Relaxed structures: Pnma SnS(100) on I4/mmm BaO2(001)

5 cells of SnS(100) on 6 of BaO2(001), with [010] along [100]; the film is strained by +2.8% and −4.3% in the plane and +0.8% along its normal. The learned potential PET-MAD placed the film on the substrate, for up to three pairs of terminations. DFT then relaxed up to 6 Å on each side of the interface, with the rest of the substrate held and the rest of the film rigid, and the same atoms of each slab alone.

The interface (36 Ba, 72 O, 40 S and 40 Sn atoms), relaxed in r2SCAN+rVV10:
188
Lattice="3.7904 0 0 0 22.7421 0 0 0 56" pbc="T T F"
O 3.787 3.781 7.565
O 3.787 7.572 7.565
O 3.787 11.362 7.565
O 3.787 15.152 7.565
O 3.787 18.943 7.565
O 3.787 22.733 7.565
Ba 1.89 1.882 8.323
Ba 1.89 5.672 8.323
Ba 1.89 9.462 8.323
Ba 1.89 13.252 8.323
Ba 1.89 17.043 8.323
Ba 1.89 20.833 8.323
O 3.784 3.783 9.059
O 3.784 7.573 9.059
O 3.784 11.364 9.059
O 3.784 15.154 9.059
O 3.784 18.944 9.059
O 3.784 22.735 9.059
O 1.892 1.897 10.962
O 1.892 5.687 10.962
O 1.892 9.477 10.962
O 1.892 13.268 10.962
O 1.892 17.058 10.962
O 1.892 20.848 10.962
Ba 3.787 3.784 11.703
Ba 3.787 7.574 11.703
Ba 3.787 11.365 11.703
Ba 3.787 15.155 11.703
Ba 3.787 18.945 11.703
Ba 3.787 22.736 11.703
O 1.895 1.895 12.44
O 1.895 5.686 12.44
O 1.895 9.476 12.44
O 1.895 13.266 12.44
O 1.895 17.057 12.44
O 1.895 20.847 12.44
O 0 0 14.357
O 0 3.79 14.357
O 0 7.581 14.357
O 0 11.371 14.357
O 0 15.161 14.357
O 0 18.952 14.357
Ba 1.895 1.895 15.102
Ba 1.895 5.686 15.102
Ba 1.895 9.476 15.102
Ba 1.895 13.266 15.102
Ba 1.895 17.057 15.102
Ba 1.895 20.847 15.102
O 0 0 15.847
O 0 3.79 15.847
O 0 7.581 15.847
O 0 11.371 15.847
O 0 15.161 15.847
O 0 18.952 15.847
O 1.895 1.895 17.763
O 1.895 5.686 17.763
O 1.895 9.476 17.763
O 1.895 13.266 17.763
O 1.895 17.057 17.763
O 1.895 20.847 17.763
Ba 0 0 18.508
Ba 0 3.79 18.508
Ba 0 7.581 18.508
Ba 0 11.371 18.508
Ba 0 15.161 18.508
Ba 0 18.952 18.508
O 1.895 1.895 19.253
O 1.895 5.686 19.253
O 1.895 9.476 19.253
O 1.895 13.266 19.253
O 1.895 17.057 19.253
O 1.895 20.847 19.253
O 0 0 21.17
O 0 3.79 21.17
O 0 7.581 21.17
O 0 11.371 21.17
O 0 15.161 21.17
O 0 18.952 21.17
Ba 1.883 5.761 21.845
Ba 1.901 1.892 21.874
Ba 1.892 13.273 21.939
Ba 1.901 16.999 21.893
Ba 1.902 20.795 21.881
Ba 1.882 9.557 21.999
O 3.78 11.4 22.633
O 0.006 15.283 22.64
O 0.002 0.018 22.65
O 3.786 3.795 22.653
O 3.777 7.487 22.651
O 0.011 18.969 22.652
O 1.912 13.416 24.449
O 1.857 9.643 24.59
O 1.973 20.709 24.597
O 1.77 1.957 24.708
O 1.934 17 24.677
O 1.814 5.792 25.022
Ba 3.719 11.497 25.147
Ba 3.668 3.875 25.231
Ba 0.032 14.897 25.233
Ba 0.095 22.62 25.247
Ba 3.748 8.006 25.25
Ba 0.034 18.791 25.298
O 2.125 1.652 26.123
O 1.939 20.83 26.113
O 1.915 17.005 26.19
O 1.757 5.292 26.418
O 1.803 12.743 26.924
O 1.847 8.151 27.201
Sn 1.791 6.582 28.23
Sn 1.768 2.456 28.364
Sn 1.823 16.474 28.522
Sn 1.815 20.845 28.547
S 3.686 10.361 28.653
Sn 1.789 12.032 28.686
S 3.655 0.743 28.825
S 3.682 5.137 28.884
S 3.703 14.603 28.914
S 3.697 19.047 28.891
S 1.784 7.704 30.654
Sn 3.679 9.405 31.141
S 1.797 12.458 31.142
S 1.786 3.101 31.213
S 1.798 16.841 31.249
S 1.787 21.335 31.215
Sn 3.68 0.346 31.502
Sn 3.693 14.287 31.473
Sn 3.694 18.603 31.531
Sn 3.682 4.788 31.643
Sn 1.793 1.679 34.141
Sn 1.793 6.228 34.141
Sn 1.793 10.776 34.141
Sn 1.793 15.325 34.141
Sn 1.793 19.873 34.141
S 3.685 3.435 34.496
S 3.685 7.984 34.496
S 3.685 12.532 34.496
S 3.685 17.081 34.496
S 3.685 21.629 34.496
S 1.788 1.161 36.745
S 1.788 5.709 36.745
S 1.788 10.258 36.745
S 1.788 14.806 36.745
S 1.788 19.354 36.745
Sn 3.683 3.952 37.098
Sn 3.683 8.5 37.098
Sn 3.683 13.049 37.098
Sn 3.683 17.597 37.098
Sn 3.683 22.145 37.098
Sn 1.786 2.78 39.766
Sn 1.786 7.329 39.766
Sn 1.786 11.877 39.766
Sn 1.786 16.425 39.766
Sn 1.786 20.974 39.766
S 3.683 1.026 40.123
S 3.683 5.575 40.123
S 3.683 10.123 40.123
S 3.683 14.672 40.123
S 3.683 19.22 40.123
S 1.79 3.303 42.365
S 1.79 7.851 42.365
S 1.79 12.4 42.365
S 1.79 16.948 42.365
S 1.79 21.497 42.365
Sn 3.686 0.509 42.723
Sn 3.686 5.058 42.723
Sn 3.686 9.606 42.723
Sn 3.686 14.155 42.723
Sn 3.686 18.703 42.723
Sn 1.786 1.66 45.417
Sn 1.786 6.208 45.417
Sn 1.786 10.757 45.417
Sn 1.786 15.305 45.417
Sn 1.786 19.854 45.417
S 3.679 3.425 45.778
S 3.679 7.974 45.778
S 3.679 12.522 45.778
S 3.679 17.07 45.778
S 3.679 21.619 45.778
S 1.785 1.142 47.973
S 1.785 5.69 47.973
S 1.785 10.239 47.973
S 1.785 14.787 47.973
S 1.785 19.336 47.973
Sn 3.68 3.923 48.35
Sn 3.68 8.471 48.35
Sn 3.68 13.02 48.35
Sn 3.68 17.568 48.35
Sn 3.68 22.116 48.35

The strained slab of Pnma SnS(100) alone (40 S and 40 Sn atoms), relaxed in r2SCAN+rVV10:
80
Lattice="3.7904 0 0 0 22.7421 0 0 0 33.6" pbc="T T F"
Sn 1.882 3.148 6.891
Sn 1.882 7.697 6.891
Sn 1.882 12.246 6.891
Sn 1.882 16.795 6.89
Sn 1.882 21.342 6.891
S 3.777 1.388 7.268
S 3.777 5.936 7.267
S 3.777 10.485 7.268
S 3.777 15.034 7.268
S 3.777 19.582 7.267
S 1.882 3.652 9.453
S 1.882 8.2 9.454
S 1.882 12.748 9.454
S 1.882 17.296 9.453
S 1.882 21.845 9.453
Sn 3.777 0.868 9.833
Sn 3.777 5.416 9.832
Sn 3.777 9.964 9.832
Sn 3.777 14.512 9.832
Sn 3.777 19.061 9.832
Sn 1.885 2.033 12.513
Sn 1.885 6.581 12.513
Sn 1.885 11.129 12.513
Sn 1.885 15.678 12.513
Sn 1.885 20.226 12.513
S 3.777 3.789 12.867
S 3.777 8.337 12.867
S 3.777 12.885 12.867
S 3.777 17.434 12.867
S 3.777 21.982 12.867
S 1.879 1.514 15.117
S 1.879 6.062 15.117
S 1.879 10.611 15.117
S 1.879 15.159 15.117
S 1.879 19.708 15.117
Sn 3.775 4.305 15.47
Sn 3.775 8.853 15.47
Sn 3.775 13.402 15.47
Sn 3.775 17.95 15.47
Sn 3.775 22.499 15.47
Sn 1.878 3.134 18.137
Sn 1.878 7.682 18.137
Sn 1.878 12.23 18.137
Sn 1.878 16.779 18.137
Sn 1.878 21.327 18.137
S 3.775 1.38 18.495
S 3.775 5.928 18.495
S 3.775 10.477 18.495
S 3.775 15.025 18.495
S 3.775 19.573 18.495
S 1.882 3.656 20.736
S 1.882 8.205 20.736
S 1.882 12.753 20.736
S 1.882 17.302 20.736
S 1.882 21.85 20.736
Sn 3.777 0.863 21.095
Sn 3.777 5.411 21.095
Sn 3.777 9.96 21.095
Sn 3.777 14.508 21.095
Sn 3.777 19.056 21.095
Sn 1.878 2.013 23.789
Sn 1.878 6.562 23.789
Sn 1.878 11.11 23.789
Sn 1.878 15.659 23.789
Sn 1.878 20.207 23.789
S 3.771 3.778 24.149
S 3.771 8.327 24.149
S 3.771 12.875 24.149
S 3.771 17.424 24.149
S 3.771 21.972 24.149
S 1.877 1.495 26.345
S 1.877 6.043 26.345
S 1.877 10.592 26.345
S 1.877 15.14 26.345
S 1.877 19.689 26.345
Sn 3.772 4.276 26.721
Sn 3.772 8.825 26.721
Sn 3.772 13.373 26.721
Sn 3.772 17.921 26.721
Sn 3.772 22.47 26.721
